Relaxed point defects in Sb4Te3Se3 (Cm)

Each is one defect in a periodic cell, named by the atoms that it adds and removes. Nearby atoms may have rearranged, and its site needn't be the most stable one. Unless it was free, the lattice is the bulk crystal's, which may come from another functional.

Hf in place of one Sb atom (HfSb19Se15Te15, charge +1), relaxed in HSE06:
50
Lattice="-0.8601 -8.3176 7.1477 -10.1218 6.2382 0.0153 -9.2617 -6.2382 -7.1324" pbc="T T T"
Se -17.696 -2.115 -5.765
Te -11.317 -6.241 -4.974
Te -11.347 -2.06 -4.98
Sb -15.906 -4.139 -4.346
Sb -15.949 0.015 -4.339
Sb -9.846 -4.205 -3.612
Sb -9.848 -0.004 -3.569
Sb -9.752 -8.347 -3.543
Te -14.431 2.073 -2.954
Te -14.397 -6.252 -2.937
Te -14.406 -2.086 -2.922
Se -8.024 -6.175 -2.097
Se -18.16 -4.129 -2.098
Se -7.964 -1.888 -2.019
Te -11.685 -8.331 -1.358
Te -11.721 -4.162 -1.357
Te -11.751 0.018 -1.346
Te -11.719 4.162 -1.342
Sb -6.458 -8.366 -0.698
Sb -16.598 -6.33 -0.703
Sb -6.493 -4.206 -0.725
Hf -6.616 -0.013 -0.671
Sb -10.034 -10.356 0.041
Sb -20.121 -8.313 0.039
Sb -10.036 -6.224 0.021
Sb -10.111 -2.108 -0.025
Sb -10.071 2.115 0.003
Se -5.14 -1.922 0.532
Se -5.113 1.967 0.54
Se -15.178 -8.334 0.631
Se -5.108 -6.208 0.616
Se -15.203 -4.115 0.675
Se -8.326 0.027 1.305
Se -8.446 -12.529 1.367
Se -8.472 -8.334 1.376
Se -8.483 -4.17 1.36
Te -12.217 -6.241 2.162
Te -2.012 -4.155 2.182
Te -12.164 -2.093 2.183
Sb -6.724 -10.373 2.784
Sb -6.73 -6.198 2.801
Sb -6.648 -2.03 2.75
Sb -10.731 -4.155 3.537
Sb -10.652 0.016 3.668
Te -5.157 -4.163 4.173
Te -5.385 -8.324 4.304
Se -8.785 -6.378 5.139
Se -8.858 -2.063 5.064
Te -2.416 -6.237 5.786
Sb -7.295 -4.218 6.441

Hf in place of one Sb atom (HfSb19Se15Te15, atomic moments summing to 0.5 μB), relaxed in HSE06:
50
Lattice="-0.8601 -8.3176 7.1477 -10.1218 6.2382 0.0153 -9.2617 -6.2382 -7.1324" pbc="T T T"
Se -17.689 -2.126 -5.758
Te -11.3 -6.227 -4.968
Te -11.33 -2.066 -4.986
Sb -15.911 -4.14 -4.333
Sb -15.954 0.004 -4.336
Sb -9.814 -4.204 -3.618
Sb -9.832 -0.002 -3.591
Sb -9.734 -8.334 -3.545
Te -14.438 2.074 -2.969
Te -14.412 -6.255 -2.926
Te -14.405 -2.094 -2.921
Se -8.03 -6.174 -2.11
Se -18.125 -4.126 -2.118
Se -7.994 -1.898 -2.015
Te -11.675 -8.34 -1.358
Te -11.751 -4.15 -1.308
Te -11.759 0.02 -1.339
Te -11.713 4.154 -1.318
Sb -6.452 -8.361 -0.687
Sb -16.576 -6.327 -0.691
Sb -6.493 -4.19 -0.722
Hf -6.6 -0.013 -0.69
Sb -10.019 -10.363 0.018
Sb -20.111 -8.321 0.031
Sb -10.051 -6.21 0.009
Sb -10.141 -2.093 -0.025
Sb -10.077 2.112 0.012
Se -5.148 -1.937 0.507
Se -5.109 1.934 0.494
Se -15.183 -8.341 0.625
Se -5.117 -6.189 0.626
Se -15.214 -4.098 0.691
Se -8.308 0.033 1.301
Se -8.464 -12.53 1.396
Se -8.483 -8.339 1.379
Se -8.487 -4.166 1.367
Te -12.199 -6.241 2.163
Te -2.004 -4.148 2.187
Te -12.169 -2.088 2.217
Sb -6.756 -10.381 2.795
Sb -6.753 -6.199 2.799
Sb -6.672 -2.022 2.758
Sb -10.711 -4.132 3.543
Sb -10.63 0.01 3.656
Te -5.175 -4.159 4.165
Te -5.413 -8.327 4.308
Se -8.84 -2.061 5.047
Se -8.798 -6.376 5.131
Te -2.395 -6.252 5.781
Sb -7.285 -4.236 6.428

Si in place of one Sb atom (Sb19Se15SiTe15, charge -1), loosely relaxed in r2SCAN+rVV10:
50
Lattice="-0.8601 -8.3176 7.1477 -10.1218 6.2382 0.0153 -9.2617 -6.2382 -7.1324" pbc="T T T"
Sb -9.261 -6.238 -7.13
Se -17.724 -2.089 -5.722
Te -11.356 -6.211 -4.968
Te -11.294 -1.978 -4.902
Sb -16.022 -4.136 -4.335
Sb -16.014 0.002 -4.345
Sb -9.77 -8.329 -3.577
Si -9.806 -0.015 -3.583
Sb -9.763 -4.114 -3.543
Te -14.418 -6.241 -2.93
Te -14.434 -2.081 -2.915
Te -14.423 2.079 -2.923
Se -8.03 -2.026 -2.162
Se -8.025 -6.242 -2.146
Se -18.153 -4.153 -2.137
Te -11.657 -0.002 -1.485
Te -11.764 4.154 -1.363
Te -11.767 -8.322 -1.347
Te -11.774 -4.166 -1.334
Sb -6.437 -4.148 -0.755
Sb -6.442 -8.32 -0.684
Sb -16.528 -6.265 -0.697
Sb -6.411 -0.002 -0.733
Sb -10.112 -6.27 0.049
Sb -10.105 -2.069 -0.025
Sb -10.104 2.054 -0.036
Sb -10.117 -10.375 0.063
Se -15.13 -8.312 0.633
Se -5.016 -6.24 0.596
Se -5.01 -2.076 0.612
Se -5.005 2.087 0.618
Se -15.134 -4.164 0.65
Se -8.478 -12.49 1.41
Se -8.466 -4.178 1.406
Se -8.474 -0.011 1.401
Se -8.496 -8.336 1.454
Te -2.094 -4.175 2.132
Te -12.144 -6.351 2.247
Te -12.214 -2.091 2.157
Sb -6.756 -10.381 2.793
Sb -6.764 -6.223 2.767
Sb -6.75 -2.068 2.783
Sb -10.624 -4.206 3.569
Sb -10.631 -0.013 3.579
Te -5.152 -8.319 4.198
Te -5.157 -4.161 4.197
Se -8.877 -6.25 4.986
Se -8.881 -2.064 5.01
Te -2.506 -6.229 5.801
Sb -7.299 -4.206 6.405

Si in place of one Sb atom (Sb19Se15SiTe15, charge +1), loosely relaxed in r2SCAN+rVV10:
50
Lattice="-0.8601 -8.3176 7.1477 -10.1218 6.2382 0.0153 -9.2617 -6.2382 -7.1324" pbc="T T T"
Se -17.715 -2.1 -5.753
Te -11.423 -6.315 -5.011
Te -11.366 -2.079 -4.964
Sb -16.097 -4.14 -4.29
Sb -15.96 -0.017 -4.345
Sb -9.854 -8.325 -3.622
Sb -9.841 -0.083 -3.578
Sb -9.732 -4.14 -3.538
Te -14.441 -6.237 -2.929
Te -14.413 -2.092 -2.883
Te -14.466 2.074 -2.943
Se -8.172 -2.187 -2.246
Se -7.991 -6.187 -2.112
Se -18.102 -4.183 -2.136
Se -7.571 1.549 -1.753
Te -11.788 -8.331 -1.387
Te -11.786 -4.182 -1.346
Te -11.784 -0.013 -1.321
Te -11.794 4.132 -1.34
Sb -6.591 -4.229 -0.841
Si -5.766 0.451 -0.766
Sb -16.53 -6.264 -0.718
Sb -6.348 -8.333 -0.631
Sb -10.157 -10.41 -0.005
Sb -10.131 -6.255 0.046
Sb -10.132 -2.14 -0.015
Sb -0.076 -0.021 0.005
Sb -10.042 2.033 0.059
Se -5.356 -1.55 0.317
Se -15.089 -8.358 0.629
Se -5.059 -6.241 0.635
Se -4.869 2.097 0.615
Se -15.116 -4.121 0.703
Se -8.442 -12.476 1.419
Se -8.484 -8.332 1.419
Se -8.527 -4.208 1.367
Se -8.537 0.052 1.527
Te -12.309 -6.274 2.144
Te -2.034 -4.213 2.127
Te -12.149 -2.127 2.226
Sb -6.806 -1.938 2.738
Sb -6.869 -10.445 2.752
Sb -6.744 -6.221 2.814
Sb -10.757 -4.237 3.546
Sb -10.464 0.012 3.619
Te -5.141 -4.11 4.118
Te -5.167 -8.281 4.295
Se -8.799 -2.068 5.028
Te -2.511 -6.218 5.794
Sb -7.18 -4.122 6.419

Si in place of one Sb atom (Sb19Se15SiTe15, atomic moments summing to 0.6 μB), loosely relaxed in r2SCAN+rVV10:
50
Lattice="-0.8601 -8.3176 7.1477 -10.1218 6.2382 0.0153 -9.2617 -6.2382 -7.1324" pbc="T T T"
Sb -9.25 -6.238 -7.114
Se -17.694 -2.01 -5.678
Te -11.366 -6.232 -4.951
Te -11.336 -2.079 -4.956
Si -15.947 0.009 -4.425
Sb -16.023 -4.138 -4.346
Sb -9.77 -8.335 -3.56
Sb -9.738 -4.172 -3.563
Sb -9.749 0.005 -3.572
Te -14.553 -1.912 -3.055
Te -14.543 1.911 -3.067
Te -14.417 -6.218 -2.901
Se -7.986 -6.215 -2.176
Se -18.153 -4.152 -2.122
Se -8.005 -2.071 -2.139
Te -11.746 -4.14 -1.361
Te -11.73 0.007 -1.351
Te -11.775 4.12 -1.359
Te -11.741 -8.327 -1.326
Sb -6.41 -8.301 -0.744
Sb -16.55 -6.251 -0.673
Sb -6.414 -4.203 -0.746
Sb -6.377 -0.031 -0.707
Sb -10.089 -10.412 0.031
Sb -10.059 -6.226 -0.003
Sb -10.089 -2.074 0.016
Sb -10.08 2.1 0.04
Se -4.998 -6.243 0.613
Se -15.128 -4.156 0.618
Se -4.982 -2.076 0.614
Se -5.005 2.083 0.625
Se -15.271 -8.313 0.795
Se -8.454 -8.323 1.402
Se -8.439 -4.167 1.414
Se -8.451 -0.008 1.416
Se -8.427 -12.617 1.452
Te -12.195 -6.236 2.163
Te -2.091 -4.162 2.162
Te -12.213 -2.085 2.165
Sb -6.744 -10.399 2.766
Sb -6.728 -6.223 2.799
Sb -6.724 -2.06 2.799
Sb -10.623 -4.165 3.587
Sb -10.622 -0.017 3.583
Te -5.14 -8.356 4.204
Te -5.148 -4.154 4.24
Se -8.864 -6.218 5.02
Se -8.884 -2.072 5.01
Te -2.502 -6.242 5.788
Sb -7.299 -4.177 6.458

Si in place of one Sb atom (Sb19Se15SiTe15, charge +1), relaxed in HSE06:
50
Lattice="-0.8601 -8.3176 7.1477 -10.1218 6.2382 0.0153 -9.2617 -6.2382 -7.1324" pbc="T T T"
Se -17.708 -2.135 -5.773
Te -11.43 -6.33 -5.024
Te -11.326 -2.064 -4.951
Sb -15.921 -0.031 -4.365
Sb -16.114 -4.104 -4.227
Sb -9.934 -8.327 -3.634
Sb -9.692 -4.095 -3.498
Sb -9.846 -0.096 -3.55
Te -14.458 -6.239 -2.955
Te -14.477 2.044 -3
Te -14.435 -2.099 -2.882
Se -8.212 -2.223 -2.24
Se -7.989 -6.157 -2.109
Se -18.084 -4.225 -2.131
Se -7.57 1.532 -1.739
Te -11.778 -8.347 -1.395
Te -11.745 -4.193 -1.349
Te -11.747 -0.02 -1.328
Te -11.752 4.128 -1.349
Sb -16.615 -6.321 -0.78
Sb -6.631 -4.295 -0.843
Si -5.75 0.517 -0.771
Sb -6.372 -8.347 -0.552
Sb -10.165 -10.412 0
Sb -10.146 -2.158 -0.006
Sb -0.128 -0.015 0.017
Sb -10.084 -6.241 0.052
Sb -9.989 2.041 0.092
Se -5.427 -1.487 0.289
Se -15.137 -8.407 0.613
Se -5.115 -6.257 0.637
Se -4.888 2.167 0.611
Se -15.148 -4.06 0.734
Se -8.523 -4.234 1.317
Se -8.409 -12.454 1.404
Se -8.456 -8.339 1.4
Se -8.578 0.041 1.554
Te -1.996 -4.224 2.121
Te -12.266 -6.276 2.154
Te -12.106 -2.13 2.238
Sb -6.85 -10.474 2.697
Sb -6.76 -1.893 2.703
Sb -6.713 -6.215 2.852
Sb -10.792 -4.24 3.546
Sb -10.423 0.009 3.611
Te -5.158 -4.098 4.098
Te -5.168 -8.249 4.304
Se -8.774 -1.994 5.024
Te -2.501 -6.215 5.827
Sb -7.189 -4.161 6.444

Si in place of one Sb atom (Sb19Se15SiTe15, atomic moments summing to 0.6 μB), relaxed in HSE06:
50
Lattice="-0.8601 -8.3176 7.1477 -10.1218 6.2382 0.0153 -9.2617 -6.2382 -7.1324" pbc="T T T"
Sb -19.338 0.004 -7.067
Se -17.714 -2.13 -5.771
Te -11.321 -6.239 -4.963
Te -11.294 -2.08 -5.007
Sb -15.876 0.012 -4.405
Sb -16.006 -4.161 -4.308
Sb -9.839 -8.351 -3.594
Sb -9.835 -0.058 -3.575
Sb -9.688 -4.129 -3.532
Te -14.386 -2.099 -2.959
Te -14.429 -6.253 -2.917
Te -14.459 2.088 -2.943
Se -8.022 -6.141 -2.106
Se -18.142 -4.161 -2.135
Se -8.138 -2.116 -2.115
Te -11.705 -8.336 -1.361
Te -11.715 -4.16 -1.357
Te -11.728 0.006 -1.371
Te -11.694 4.154 -1.334
Sb -6.58 -4.275 -0.819
Sb -16.577 -6.372 -0.714
Sb -6.37 -8.395 -0.631
Si -6.298 0.042 -0.402
Sb -10.011 -10.379 -0.009
Sb -10.067 -6.213 0.034
Sb -10.114 -2.116 -0.035
Sb -10.015 2.116 -0.016
Se -5.115 1.914 0.532
Se -15.125 -8.262 0.636
Se -5.096 -6.276 0.632
Se -5.116 -1.794 0.551
Se -15.161 -4.048 0.757
Se -8.243 0.021 1.224
Se -8.452 -12.495 1.395
Se -8.459 -8.347 1.372
Se -8.506 -4.188 1.362
Te -12.197 -6.219 2.191
Te -2.045 -4.168 2.152
Te -12.22 -2.073 2.229
Sb -6.677 -1.998 2.717
Sb -6.779 -10.355 2.85
Sb -6.749 -6.226 2.808
Sb -10.688 -4.171 3.565
Sb -10.634 -0.018 3.57
Te -5.17 -4.178 4.123
Te -5.443 -8.305 4.457
Se -8.87 -6.204 5.078
Se -8.826 -2.044 5.073
Te -2.4 -6.249 5.744
Sb -7.388 -4.297 6.313

Si in place of one Sb atom (Sb19Se15SiTe15, charge -1), relaxed in HSE06:
50
Lattice="-0.8601 -8.3176 7.1477 -10.1218 6.2382 0.0153 -9.2617 -6.2382 -7.1324" pbc="T T T"
Se -17.709 -2.121 -5.76
Te -11.303 -6.224 -4.955
Te -11.309 -2.084 -4.971
Sb -15.986 -4.168 -4.389
Sb -15.933 0.017 -4.364
Sb -9.809 -8.324 -3.584
Sb -9.8 -0.041 -3.557
Sb -9.708 -4.132 -3.514
Te -14.431 -6.244 -2.951
Te -14.427 -2.099 -2.969
Te -14.453 2.089 -2.926
Se -8.033 -6.176 -2.1
Se -18.137 -4.131 -2.083
Se -8.077 -2.066 -2.114
Te -11.71 -8.319 -1.354
Te -11.708 -4.155 -1.353
Te -11.72 0.003 -1.356
Te -11.705 4.164 -1.352
Sb -6.449 -8.383 -0.69
Sb -16.572 -6.293 -0.685
Sb -6.511 -4.176 -0.73
Si -6.45 -0.053 -0.609
Sb -10.052 -10.396 0.002
Sb -20.186 -8.29 0.043
Sb -10.066 -6.218 0.021
Sb -10.076 -2.07 0.029
Sb -10.05 2.093 0.004
Se -5.134 -1.91 0.548
Se -15.166 -8.294 0.643
Se -5.079 -6.217 0.635
Se -5.135 1.956 0.552
Se -15.191 -4.113 0.672
Se -8.417 -0.016 1.335
Se -8.461 -12.501 1.379
Se -8.456 -8.339 1.384
Se -8.475 -4.17 1.373
Te -12.171 -6.226 2.197
Te -2.047 -4.153 2.166
Te -12.182 -2.059 2.208
Sb -6.709 -2.012 2.729
Sb -6.7 -6.228 2.807
Sb -6.745 -10.336 2.856
Sb -10.617 -4.197 3.617
Sb -10.599 -0.037 3.557
Te -5.179 -4.162 4.174
Te -5.277 -8.315 4.308
Se -8.927 -6.195 5.033
Se -8.88 -2.038 5.042
Te -2.428 -6.241 5.765
Sb -7.354 -4.298 6.388

Ru in place of one Sb atom (RuSb19Se15Te15, charge -1), loosely relaxed in r2SCAN+rVV10:
50
Lattice="-0.8601 -8.3176 7.1477 -10.1218 6.2382 0.0153 -9.2617 -6.2382 -7.1324" pbc="T T T"
Se -17.734 -2.053 -5.701
Te -11.372 -6.197 -4.986
Te -11.089 -1.857 -4.778
Sb -16.048 -4.157 -4.389
Sb -16.083 -0.002 -4.3
Sb -9.773 -8.31 -3.579
Sb -9.786 -4.157 -3.548
Te -14.431 -6.229 -2.956
Te -14.388 2.056 -2.95
Te -14.479 -2.089 -2.862
Se -8.194 -1.786 -2.289
Se -8 -6.311 -2.184
Se -18.116 -4.155 -2.131
Te -11.399 0.017 -1.581
Te -11.758 4.147 -1.38
Te -11.787 -8.322 -1.331
Te -11.761 -4.158 -1.313
Sb -6.426 -8.386 -0.79
Sb -6.474 -0.019 -0.804
Sb -16.563 -6.254 -0.727
Sb -6.312 -4.206 -0.69
Sb -10.093 -2.07 -0.029
Sb -10.13 2.075 0.004
Sb -10.153 -10.394 0.058
Sb -10.111 -6.289 0.05
Se -15.115 -8.369 0.636
Se -5.063 -6.174 0.626
Se -15.163 -4.157 0.634
Se -5.023 -2.13 0.591
Se -5.008 2.144 0.609
Se -8.483 -12.493 1.411
Se -8.431 -4.191 1.409
Se -8.455 0.009 1.415
Se -8.702 -8.362 1.64
Te -2.122 -4.173 2.122
Te -12.213 -2.099 2.14
Te -11.937 -6.46 2.332
Sb -6.777 -10.365 2.787
Sb -6.863 -6.225 2.791
Sb -6.772 -2.072 2.787
Ru -10.455 -8.306 3.603
Sb -10.608 -4.183 3.554
Sb -10.679 -0.02 3.561
Te -5.172 -8.311 4.182
Te -5.195 -4.175 4.226
Se -9.054 -6.47 4.865
Se -8.868 -2.013 5.011
Te -2.545 -6.241 5.794
Sb -7.199 -4.114 6.494
Sb -0.861 -8.303 7.132

Ru in place of one Sb atom (RuSb19Se15Te15, charge +1, atomic moments summing to 1.6 μB), loosely relaxed in r2SCAN+rVV10:
50
Lattice="-0.8601 -8.3176 7.1477 -10.1218 6.2382 0.0153 -9.2617 -6.2382 -7.1324" pbc="T T T"
Se -17.737 -2.069 -5.714
Te -11.363 -6.192 -4.973
Te -11.127 -1.865 -4.772
Sb -16.058 -4.172 -4.385
Sb -16.097 0.004 -4.309
Sb -9.788 -8.314 -3.589
Sb -9.775 -4.165 -3.544
Te -14.453 -6.228 -2.938
Te -14.512 -2.095 -2.877
Te -14.409 2.056 -2.949
Se -8.174 -1.776 -2.281
Se -8.008 -6.288 -2.182
Se -18.126 -4.151 -2.115
Te -11.401 0.019 -1.584
Te -11.755 4.155 -1.386
Te -11.786 -8.326 -1.341
Te -11.752 -4.166 -1.309
Sb -6.432 -8.411 -0.792
Sb -6.416 -0.012 -0.766
Sb -16.565 -6.255 -0.722
Sb -6.338 -4.209 -0.701
Sb -10.121 -6.282 0.042
Sb -10.096 -2.072 -0.012
Sb -10.115 2.101 0.005
Sb -10.176 -10.405 0.057
Se -15.117 -8.375 0.631
Se -5.056 -6.149 0.616
Se -5.039 -2.065 0.591
Se -4.991 2.12 0.628
Se -15.178 -4.163 0.66
Se -8.496 -12.494 1.404
Se -8.438 -4.192 1.405
Se -8.463 0.007 1.393
Se -8.698 -8.37 1.66
Te -2.097 -4.17 2.105
Te -12.195 -2.1 2.142
Te -11.945 -6.467 2.348
Sb -6.795 -10.384 2.798
Sb -6.811 -6.211 2.783
Sb -6.791 -2.062 2.785
Ru -10.387 -8.308 3.611
Sb -10.584 -4.178 3.578
Sb -10.667 -0.023 3.558
Te -5.159 -8.331 4.154
Te -5.186 -4.162 4.195
Se -9.072 -6.472 4.832
Se -8.892 -2.036 5.01
Te -2.539 -6.237 5.785
Sb -7.182 -4.112 6.494
Sb -0.863 -8.302 7.137

Ru in place of one Sb atom (RuSb19Se15Te15, charge +3), loosely relaxed in r2SCAN+rVV10:
50
Lattice="-0.8601 -8.3176 7.1477 -10.1218 6.2382 0.0153 -9.2617 -6.2382 -7.1324" pbc="T T T"
Se -17.71 -2.041 -5.686
Te -11.375 -6.207 -4.969
Te -11.123 -1.855 -4.753
Sb -16.091 -4.177 -4.358
Sb -16.123 0.01 -4.31
Sb -9.805 -8.312 -3.588
Sb -9.795 -4.163 -3.527
Te -14.478 -6.233 -2.925
Te -14.538 -2.104 -2.898
Te -14.426 2.105 -2.939
Se -8.203 -1.784 -2.318
Se -8.005 -6.291 -2.181
Se -18.126 -4.129 -2.087
Te -11.367 0.029 -1.585
Te -11.721 4.142 -1.41
Te -11.788 -8.341 -1.335
Te -11.754 -4.181 -1.299
Sb -6.444 -8.393 -0.766
Sb -16.579 -6.264 -0.707
Sb -6.331 -4.176 -0.695
Sb -6.364 0.032 -0.737
Sb -10.114 -6.258 0.03
Sb -10.086 -2.063 -0.012
Sb -10.083 2.11 -0.017
Sb -10.21 -10.415 0.058
Se -15.129 -8.398 0.621
Se -5.033 -6.111 0.598
Se -5.037 -2.03 0.625
Se -5 2.093 0.643
Se -15.187 -4.134 0.722
Se -8.498 -12.474 1.424
Se -8.44 -4.216 1.397
Se -8.483 -0.016 1.357
Se -8.744 -8.427 1.64
Te -2.067 -4.182 2.063
Te -12.177 -2.113 2.14
Te -11.922 -6.465 2.347
Sb -6.804 -10.387 2.807
Sb -6.751 -6.198 2.793
Sb -6.793 -2.061 2.788
Ru -10.366 -8.317 3.592
Sb -10.546 -4.19 3.572
Sb -10.692 -0.025 3.562
Te -5.118 -8.319 4.152
Te -5.179 -4.148 4.18
Se -9.071 -6.488 4.797
Se -8.886 -2.017 5.044
Te -2.572 -6.271 5.771
Sb -7.193 -4.108 6.494
Sb -0.891 -8.294 7.145

Ru in place of one Sb atom (RuSb19Se15Te15, charge -3), loosely relaxed in r2SCAN+rVV10:
50
Lattice="-0.8601 -8.3176 7.1477 -10.1218 6.2382 0.0153 -9.2617 -6.2382 -7.1324" pbc="T T T"
Se -17.667 -2.051 -5.738
Te -11.361 -6.177 -4.981
Te -11.161 -1.845 -4.72
Sb -16.011 -4.093 -4.276
Sb -16.033 -0.051 -4.286
Sb -9.732 -8.281 -3.581
Sb -9.781 -4.105 -3.509
Ru -9.706 -0.004 -3.433
Te -14.403 -6.222 -2.926
Te -14.453 -2.082 -2.878
Te -14.359 2.061 -2.95
Se -8.259 -1.804 -2.26
Se -7.954 -6.312 -2.225
Se -18.082 -4.122 -2.157
Te -11.547 0.023 -1.465
Te -11.766 4.175 -1.363
Te -11.723 -8.334 -1.328
Te -11.731 -4.168 -1.283
Sb -6.457 0.077 -0.778
Sb -6.669 -8.358 -0.677
Sb -16.526 -6.263 -0.692
Sb -6.241 -4.19 -0.702
Sb -10.117 -14.503 -0.006
Sb -10.059 -2.051 -0.01
Sb -10.141 2.074 0.004
Sb -10.041 -10.338 0.12
Sb -10.051 -6.337 0.098
Se -15.078 -8.394 0.538
Se -4.957 -6.144 0.507
Se -4.984 2.123 0.465
Se -15.208 -4.155 0.644
Se -4.993 -2.095 0.59
Se -8.464 -12.506 1.414
Se -8.417 -4.166 1.418
Se -8.452 0.031 1.416
Se -8.883 -8.381 1.87
Te -2.098 -4.15 2.118
Te -12.214 -2.09 2.136
Te -11.964 -6.465 2.371
Sb -6.796 -6.218 2.716
Sb -6.761 -10.39 2.805
Sb -6.749 -2.049 2.771
Sb -10.602 -4.172 3.551
Sb -10.659 -0.015 3.556
Te -5.164 -4.189 4.098
Te -5.165 -8.313 4.158
Se -9.012 -6.437 4.862
Se -8.88 -2.01 4.987
Te -2.502 -6.202 5.783
Sb -7.194 -4.131 6.44

Ru in place of one Sb atom (RuSb19Se15Te15, atomic moments summing to 0.8 μB), loosely relaxed in r2SCAN+rVV10:
50
Lattice="-0.8601 -8.3176 7.1477 -10.1218 6.2382 0.0153 -9.2617 -6.2382 -7.1324" pbc="T T T"
Se -17.747 -2.067 -5.716
Te -11.368 -6.206 -4.982
Te -11.113 -1.867 -4.778
Sb -16.063 -4.168 -4.393
Sb -16.093 0.007 -4.296
Sb -9.771 -8.302 -3.577
Sb -9.784 -4.163 -3.544
Te -14.449 -6.229 -2.96
Te -14.505 -2.104 -2.875
Te -14.412 2.057 -2.936
Se -8.185 -1.795 -2.283
Se -8.008 -6.305 -2.185
Se -18.127 -4.157 -2.113
Te -11.41 0.008 -1.585
Te -11.761 4.161 -1.377
Te -11.782 -8.326 -1.341
Te -11.772 -4.164 -1.317
Sb -6.422 -8.405 -0.782
Sb -6.464 -0.022 -0.788
Sb -16.562 -6.258 -0.726
Sb -6.348 -4.201 -0.68
Sb -10.115 -14.544 0.012
Sb -10.124 -6.285 0.048
Sb -10.103 -2.08 -0.025
Sb -10.135 2.087 0.006
Sb -10.166 -10.406 0.058
Se -15.114 -8.373 0.637
Se -5.073 -6.158 0.633
Se -15.163 -4.155 0.644
Se -5.047 -2.109 0.602
Se -5.01 2.132 0.616
Se -8.491 -12.488 1.418
Se -8.45 -4.192 1.408
Se -8.471 -0.008 1.403
Se -8.71 -8.339 1.665
Te -2.107 -4.171 2.116
Te -12.222 -2.098 2.148
Te -11.956 -6.462 2.333
Sb -6.779 -10.378 2.799
Sb -6.848 -6.227 2.793
Sb -6.791 -2.075 2.789
Ru -10.418 -8.291 3.603
Sb -10.615 -4.182 3.563
Sb -10.672 -0.029 3.557
Te -5.17 -8.304 4.178
Te -5.198 -4.174 4.21
Se -9.07 -6.477 4.855
Se -8.885 -2.016 5.021
Te -2.53 -6.231 5.799
Sb -7.188 -4.105 6.498

Ru in place of one Sb atom (RuSb19Se15Te15, charge +2, atomic moments summing to 0.8 μB), loosely relaxed in r2SCAN+rVV10:
50
Lattice="-0.8601 -8.3176 7.1477 -10.1218 6.2382 0.0153 -9.2617 -6.2382 -7.1324" pbc="T T T"
Se -17.55 -1.867 -5.566
Te -11.341 -2.08 -4.962
Te -11.353 -6.235 -4.948
Sb -16.054 -4.159 -4.356
Ru -16.232 -0.017 -4.396
Sb -9.704 -8.327 -3.564
Sb -9.73 -4.163 -3.58
Te -14.706 -1.842 -3.111
Te -14.638 1.852 -3.123
Te -14.445 -6.22 -2.927
Se -7.718 -6.212 -2.421
Se -7.984 -2.084 -2.157
Se -18.162 -4.124 -2.122
Te -11.699 -8.356 -1.351
Te -11.723 -4.165 -1.384
Te -11.757 -0.013 -1.389
Te -11.758 4.142 -1.391
Sb -6.393 -8.303 -0.762
Sb -6.314 -4.161 -0.764
Sb -16.524 -6.287 -0.651
Sb -6.366 -0.04 -0.72
Sb -10.167 -10.38 0.006
Sb -10.083 -2.072 0.008
Sb -0.003 -0.033 0.029
Sb -10.198 2.033 -0.041
Sb -10.101 -6.182 0.068
Se -4.98 -6.233 0.6
Se -15.116 -4.17 0.596
Se -4.948 -2.087 0.607
Se -5.019 2.078 0.643
Se -15.402 -8.349 0.844
Se -8.47 -8.292 1.429
Se -8.465 -4.19 1.384
Se -8.444 -0.044 1.387
Se -8.317 -12.76 1.547
Te -12.116 -6.205 2.164
Te -2.07 -4.135 2.186
Te -12.158 -2.091 2.175
Sb -6.714 -10.406 2.743
Sb -6.725 -6.248 2.784
Sb -6.72 -2.069 2.783
Sb -10.512 -8.328 3.567
Sb -10.52 -4.135 3.61
Sb -10.58 -0.01 3.573
Te -5.139 -8.357 4.183
Te -5.17 -4.141 4.272
Se -8.894 -6.256 4.994
Se -8.864 -2.068 5.015
Te -2.457 -6.29 5.774
Sb -7.252 -4.173 6.467

Ru in place of one Sb atom (RuSb19Se15Te15, charge +1, atomic moments summing to 1.6 μB), relaxed in HSE06:
50
Lattice="-0.8601 -8.3176 7.1477 -10.1218 6.2382 0.0153 -9.2617 -6.2382 -7.1324" pbc="T T T"
Se -17.732 -2.072 -5.727
Te -11.316 -6.194 -4.956
Te -11.081 -1.866 -4.735
Sb -16.041 -4.164 -4.41
Sb -16.108 0.007 -4.294
Sb -9.796 -8.316 -3.583
Sb -9.786 -4.183 -3.546
Te -14.485 -6.234 -2.968
Te -14.438 2.057 -2.966
Te -14.559 -2.111 -2.866
Se -8.169 -1.735 -2.264
Se -7.992 -6.292 -2.166
Se -18.118 -4.137 -2.064
Te -11.381 0.01 -1.6
Te -11.7 4.152 -1.408
Te -11.738 -8.328 -1.336
Te -11.68 -4.175 -1.312
Sb -6.482 -8.482 -0.812
Sb -6.488 -0.055 -0.782
Sb -16.643 -6.293 -0.744
Sb -6.402 -4.254 -0.694
Sb -20.191 -8.283 0.015
Sb -10.064 -2.046 -0.019
Sb -10.102 2.095 -0.02
Sb -10.167 -10.392 0.089
Sb -10.068 -6.278 0.054
Se -15.181 -8.389 0.629
Se -5.092 -6.084 0.643
Se -5.124 -2.041 0.569
Se -15.226 -4.159 0.665
Se -5.041 2.166 0.658
Se -8.49 -12.518 1.373
Se -8.429 -4.214 1.373
Se -8.453 0.002 1.367
Se -8.727 -8.384 1.681
Te -2.056 -4.149 2.114
Te -12.147 -2.099 2.152
Te -11.895 -6.471 2.341
Sb -6.743 -10.379 2.78
Sb -6.768 -6.178 2.781
Sb -6.765 -2.04 2.762
Ru -10.355 -8.297 3.629
Sb -10.586 -4.209 3.585
Sb -10.701 -0.032 3.562
Te -5.178 -8.341 4.137
Te -5.209 -4.15 4.194
Se -9.105 -6.472 4.818
Se -8.912 -1.992 5.037
Te -2.492 -6.244 5.781
Sb -7.204 -4.115 6.537
